Relaxed structures: R32 Ni3S2(10-11) on I41/a BaMoO4(001)

2 cells of Ni3S2(10-11) on 1 of BaMoO4(001), with [10-1-2] along [100]; the film is strained by −1.3% and −2.2% in the plane and +1.9% along its normal. The learned potential PET-MAD placed the film on the substrate, for up to three pairs of terminations. DFT then relaxed up to 6 Å on each side of the interface, with the rest of the substrate held and the rest of the film rigid, and the same atoms of each slab alone.

The interface (6 Ba, 6 Mo, 18 Ni, 24 O and 12 S atoms), relaxed in r2SCAN+rVV10:
66
Lattice="5.5882 0 0 0 5.5882 0 0 0 43.2" pbc="T T F"
O 4.354 2.029 6.735
O 1.219 3.564 6.734
Mo 5.584 2.792 7.726
Ba 2.793 5.587 7.67
O 0.779 1.482 8.664
O 4.805 4.098 8.673
O 3.495 1.492 9.835
O 2.093 4.094 9.836
Ba 5.588 0.001 10.815
Mo 2.795 2.794 10.818
O 1.496 2.102 11.809
O 4.093 3.486 11.809
O 4.093 0.692 12.98
O 1.496 4.896 12.98
Mo 2.794 0 13.972
Ba 0 2.794 13.972
O 2.102 1.299 14.965
O 3.486 4.29 14.965
O 4.896 1.299 16.136
O 0.692 4.29 16.136
Mo 0 0 17.129
Ba 2.794 2.794 17.129
O 1.299 0.692 18.121
O 4.29 4.896 18.121
O 4.29 2.102 19.293
O 1.299 3.486 19.293
Ba 2.775 0.002 20.277
Mo 5.58 2.809 20.287
O 4.888 4.134 21.244
O 0.726 1.538 21.285
O 3.618 1.61 22.291
O 1.981 4.091 22.476
Ba 5.552 0.056 23.444
Mo 2.829 2.796 23.351
O 4.112 3.583 24.318
O 1.74 1.811 24.37
Ni 2.084 0.839 26.162
Ni 4.897 3.508 26.188
S 1.384 4.323 26.182
S 4.176 1.44 26.272
Ni 5.575 0.096 27.209
Ni 2.774 2.931 27.244
S 1.378 1.48 28.232
S 4.177 4.263 28.234
Ni 3.478 0.772 28.279
Ni 0.674 3.57 28.256
Ni 2.032 0.758 30.248
S 4.136 1.458 30.29
Ni 4.83 3.553 30.252
S 1.343 4.253 30.277
Ni 5.527 0.089 31.297
Ni 2.733 2.883 31.297
Ni 3.421 0.757 32.337
S 1.319 1.46 32.308
Ni 0.627 3.551 32.337
S 4.113 4.254 32.308
Ni 1.937 0.764 34.307
Ni 4.731 3.558 34.307
S 4.068 1.443 34.355
S 1.274 4.237 34.355
Ni 5.482 0.068 35.408
Ni 2.688 2.862 35.408
Ni 3.322 0.629 36.305
Ni 0.527 3.423 36.305
S 1.319 1.427 36.433
S 4.114 4.221 36.433

The strained slab of R32 Ni3S2(10-11) alone (18 Ni and 12 S atoms), relaxed in r2SCAN+rVV10:
30
Lattice="5.5882 0 0 0 5.5882 0 0 0 24" pbc="T T F"
S 4.082 1.447 6.838
S 1.288 4.241 6.838
Ni 2.087 0.649 6.997
Ni 4.882 3.443 6.997
Ni 5.508 0.093 7.889
Ni 2.714 2.887 7.888
S 1.325 1.47 8.933
S 4.119 4.264 8.933
Ni 3.459 0.783 8.995
Ni 0.665 3.577 8.995
Ni 1.988 0.779 10.96
S 4.093 1.48 10.991
Ni 4.782 3.573 10.96
S 1.299 4.274 10.991
Ni 5.48 0.11 12.006
Ni 2.686 2.904 12.006
Ni 3.373 0.778 13.046
S 1.272 1.481 13.017
Ni 0.579 3.572 13.046
S 4.066 4.275 13.017
Ni 1.89 0.785 15.016
Ni 4.684 3.579 15.016
S 4.021 1.464 15.064
S 1.227 4.258 15.064
Ni 5.435 0.089 16.117
Ni 2.64 2.883 16.117
Ni 3.274 0.65 17.014
Ni 0.48 3.444 17.014
S 1.272 1.447 17.142
S 4.066 4.242 17.142
